Relaxed surfaces of AlFe2Co3 (P-3m1)

Miller indices refer to the conventional cell with roughly a = 4.0 Å, c = 4.9 Å. A slab's termination, or an adsorbate's site, needn't be the most stable one. Unless it was free, the lattice is the bulk crystal's, which may come from another functional.

A (10-12) slab (5 Al, 15 Co and 10 Fe atoms, net moment 48.5 μB), relaxed in RPBE:
30
Lattice="4.0636 0 0 0 8.6373 0 0 0 22.3758" pbc="T T F"
Al 0 2.909 7.018
Fe 0 5.787 7.115
Fe 0 0.032 7.179
Co 2.032 1.463 7.182
Co 2.032 4.383 7.232
Co 2.032 7.207 7.204
Fe 2.032 2.898 9.114
Co 0 4.346 9.144
Co 0 7.209 9.12
Al 2.032 0.039 9.173
Co 0 1.507 9.187
Fe 2.032 5.806 9.16
Fe 0 0.028 11.173
Co 2.032 1.485 11.188
Fe 0 2.943 11.203
Co 2.032 4.339 11.15
Al 0 5.804 11.188
Co 2.032 7.269 11.225
Co 0 1.463 13.189
Al 2.032 2.932 13.203
Fe 2.032 5.802 13.215
Co 0 7.262 13.232
Fe 2.032 0.072 13.262
Co 0 4.399 13.256
Co 2.032 7.224 15.144
Co 2.032 1.508 15.193
Fe 0 2.939 15.197
Co 2.032 4.401 15.172
Fe 0 5.821 15.261
Al 0 0.061 15.358

A (10-12) slab with H added as an adsorbate (10 Al, 30 Co, 20 Fe and 1 H atoms, net moment 96.3 μB), relaxed in RPBE with the first 36 atoms held:
61
Lattice="8.1272 0 0 0 8.6373 0 0 0 22.3758" pbc="T T F"
Al 0 2.909 5.768
Al 4.064 2.909 5.768
Fe 0 0.032 5.929
Fe 4.064 0.032 5.929
Co 2.032 1.463 5.932
Co 6.095 1.463 5.932
Fe 0 5.787 5.865
Fe 4.064 5.787 5.865
Co 2.032 4.383 5.982
Co 6.095 4.383 5.982
Co 2.032 7.207 5.954
Co 6.095 7.207 5.954
Al 2.032 0.039 7.923
Al 6.095 0.039 7.923
Co 0 1.507 7.937
Co 4.064 1.507 7.937
Fe 2.032 2.898 7.864
Fe 6.095 2.898 7.864
Co 0 4.346 7.894
Co 4.064 4.346 7.894
Fe 2.032 5.806 7.91
Fe 6.095 5.806 7.91
Co 0 7.209 7.87
Co 4.064 7.209 7.87
Fe 0 0.028 9.923
Fe 4.064 0.028 9.923
Co 2.032 1.485 9.938
Co 6.095 1.485 9.938
Co 2.032 4.339 9.9
Co 6.095 4.339 9.9
Al 0 5.804 9.938
Al 4.064 5.804 9.938
Fe 0 2.943 9.953
Fe 4.064 2.943 9.953
Co 2.032 7.269 9.975
Co 6.095 7.269 9.975
Co 0 1.464 11.934
Co 4.064 1.465 11.936
Al 2.033 2.934 11.94
Fe 2.033 0.076 12.018
Fe 6.096 0.069 12.008
Al 6.1 2.932 11.955
Co 0 4.398 12.005
Co 4.063 4.397 12.005
Fe 2.032 5.796 11.967
Fe 6.096 5.804 11.965
Co 0.004 7.259 11.984
Co 4.06 7.259 11.982
Co 2.032 1.543 13.939
Co 6.096 1.504 13.936
Co 2.034 4.376 13.931
Co 6.101 4.401 13.917
Co 2.036 7.217 13.893
Co 6.097 7.229 13.894
Fe 4.096 2.939 13.965
Fe 8.113 2.937 13.983
Fe 4.066 5.814 14.014
Fe 8.123 5.821 14.016
Al 0.014 0.074 14.109
Al 4.051 0.074 14.104
H 1.638 2.953 14.88

A (10-12) slab with H added as an adsorbate (10 Al, 30 Co, 20 Fe and 1 H atoms, net moment 96.3 μB), relaxed in RPBE with the first 36 atoms held:
61
Lattice="8.1272 0 0 0 8.6373 0 0 0 22.3758" pbc="T T F"
Al 0 2.909 5.768
Al 4.064 2.909 5.768
Fe 0 0.032 5.929
Fe 4.064 0.032 5.929
Co 2.032 1.463 5.932
Co 6.095 1.463 5.932
Fe 0 5.787 5.865
Fe 4.064 5.787 5.865
Co 2.032 4.383 5.982
Co 6.095 4.383 5.982
Co 2.032 7.207 5.954
Co 6.095 7.207 5.954
Al 2.032 0.039 7.923
Al 6.095 0.039 7.923
Co 0 1.507 7.937
Co 4.064 1.507 7.937
Fe 2.032 2.898 7.864
Fe 6.095 2.898 7.864
Co 0 4.346 7.894
Co 4.064 4.346 7.894
Fe 2.032 5.806 7.91
Fe 6.095 5.806 7.91
Co 0 7.209 7.87
Co 4.064 7.209 7.87
Fe 0 0.028 9.923
Fe 4.064 0.028 9.923
Co 2.032 1.485 9.938
Co 6.095 1.485 9.938
Co 2.032 4.339 9.9
Co 6.095 4.339 9.9
Al 0 5.804 9.938
Al 4.064 5.804 9.938
Fe 0 2.943 9.953
Fe 4.064 2.943 9.953
Co 2.032 7.269 9.975
Co 6.095 7.269 9.975
Co -0.001 1.465 11.937
Co 4.064 1.465 11.937
Al 2.032 2.932 11.942
Fe 2.032 0.073 12.009
Fe 6.095 0.072 12.011
Al 6.095 2.933 11.957
Co 0.001 4.397 12.007
Co 4.063 4.397 12.007
Fe 2.032 5.799 11.962
Fe 6.095 5.802 11.966
Co 0.003 7.26 11.982
Co 4.061 7.26 11.982
Co 2.032 1.516 13.932
Co 6.095 1.516 13.94
Co 2.032 4.393 13.924
Co 6.095 4.397 13.919
Co 2.032 7.224 13.888
Co 6.095 7.224 13.893
Fe 4.071 2.939 13.985
Fe 8.12 2.939 13.985
Fe 4.066 5.82 14.016
Fe 8.125 5.82 14.016
Al 0.006 0.071 14.109
Al 4.057 0.071 14.109
H 2.032 2.947 14.878

A (10-12) slab with H added as an adsorbate (10 Al, 30 Co, 20 Fe and 1 H atoms, net moment 96.4 μB), relaxed in RPBE with the first 36 atoms held:
61
Lattice="8.1272 0 0 0 8.6373 0 0 0 22.3758" pbc="T T F"
Al 0 2.909 5.768
Al 4.064 2.909 5.768
Fe 0 0.032 5.929
Fe 4.064 0.032 5.929
Co 2.032 1.463 5.932
Co 6.095 1.463 5.932
Fe 0 5.787 5.865
Fe 4.064 5.787 5.865
Co 2.032 4.383 5.982
Co 6.095 4.383 5.982
Co 2.032 7.207 5.954
Co 6.095 7.207 5.954
Al 2.032 0.039 7.923
Al 6.095 0.039 7.923
Co 0 1.507 7.937
Co 4.064 1.507 7.937
Fe 2.032 2.898 7.864
Fe 6.095 2.898 7.864
Co 0 4.346 7.894
Co 4.064 4.346 7.894
Fe 2.032 5.806 7.91
Fe 6.095 5.806 7.91
Co 0 7.209 7.87
Co 4.064 7.209 7.87
Fe 0 0.028 9.923
Fe 4.064 0.028 9.923
Co 2.032 1.485 9.938
Co 6.095 1.485 9.938
Co 2.032 4.339 9.9
Co 6.095 4.339 9.9
Al 0 5.804 9.938
Al 4.064 5.804 9.938
Fe 0 2.943 9.953
Fe 4.064 2.943 9.953
Co 2.032 7.269 9.975
Co 6.095 7.269 9.975
Co 4.061 1.461 11.936
Co 8.125 1.47 11.949
Fe 2.027 0.07 12.012
Fe 6.094 0.072 12.015
Al 2.028 2.932 11.951
Al 6.093 2.93 11.954
Co 4.067 4.397 12.009
Co 8.124 4.398 11.994
Fe 2.027 5.798 11.961
Fe 6.09 5.804 11.957
Co 4.061 7.26 11.978
Co 8.124 7.252 11.991
Co 2.016 1.512 13.937
Co 6.079 1.502 13.938
Co 2.04 4.397 13.913
Co 6.078 4.39 13.931
Co 2.016 7.211 13.888
Co 6.079 7.221 13.886
Fe 4.052 2.934 13.952
Fe 8.125 2.936 13.97
Fe 4.056 5.814 14.014
Fe 8.123 5.809 14.033
Al 4.047 0.058 14.102
Al 8.118 0.056 14.111
H 7.418 4.323 14.967

A (10-12) slab (10 Al, 30 Co and 20 Fe atoms, net moment 96.6 μB), relaxed in RPBE with the first 36 atoms held:
60
Lattice="8.1272 0 0 0 8.6373 0 0 0 22.3758" pbc="T T F"
Al 0 2.909 5.768
Al 4.064 2.909 5.768
Fe 0 0.032 5.929
Fe 4.064 0.032 5.929
Co 2.032 1.463 5.932
Co 6.095 1.463 5.932
Fe 0 5.787 5.865
Fe 4.064 5.787 5.865
Co 2.032 4.383 5.982
Co 6.095 4.383 5.982
Co 2.032 7.207 5.954
Co 6.095 7.207 5.954
Al 2.032 0.039 7.923
Al 6.095 0.039 7.923
Co 0 1.507 7.937
Co 4.064 1.507 7.937
Fe 2.032 2.898 7.864
Fe 6.095 2.898 7.864
Co 0 4.346 7.894
Co 4.064 4.346 7.894
Fe 2.032 5.806 7.91
Fe 6.095 5.806 7.91
Co 0 7.209 7.87
Co 4.064 7.209 7.87
Fe 0 0.028 9.923
Fe 4.064 0.028 9.923
Co 2.032 1.485 9.938
Co 6.095 1.485 9.938
Co 2.032 4.339 9.9
Co 6.095 4.339 9.9
Al 0 5.804 9.938
Al 4.064 5.804 9.938
Fe 0 2.943 9.953
Fe 4.064 2.943 9.953
Co 2.032 7.269 9.975
Co 6.095 7.269 9.975
Co 0 1.463 11.938
Co 4.064 1.463 11.938
Fe 2.032 0.071 12.011
Fe 6.096 0.071 12.011
Al 2.032 2.932 11.954
Al 6.095 2.932 11.954
Co 0 4.397 12.006
Co 4.064 4.398 12.005
Fe 2.032 5.801 11.965
Fe 6.096 5.801 11.965
Co 0 7.26 11.981
Co 4.064 7.26 11.982
Co 2.032 1.509 13.942
Co 6.095 1.509 13.942
Co 2.032 4.399 13.92
Co 6.096 4.399 13.92
Co 2.032 7.221 13.892
Co 6.096 7.222 13.893
Fe 0 2.938 13.953
Fe 4.064 2.939 13.953
Fe 0 5.817 14.015
Fe 4.064 5.817 14.015
Al 0 0.061 14.109
Al 4.064 0.061 14.11
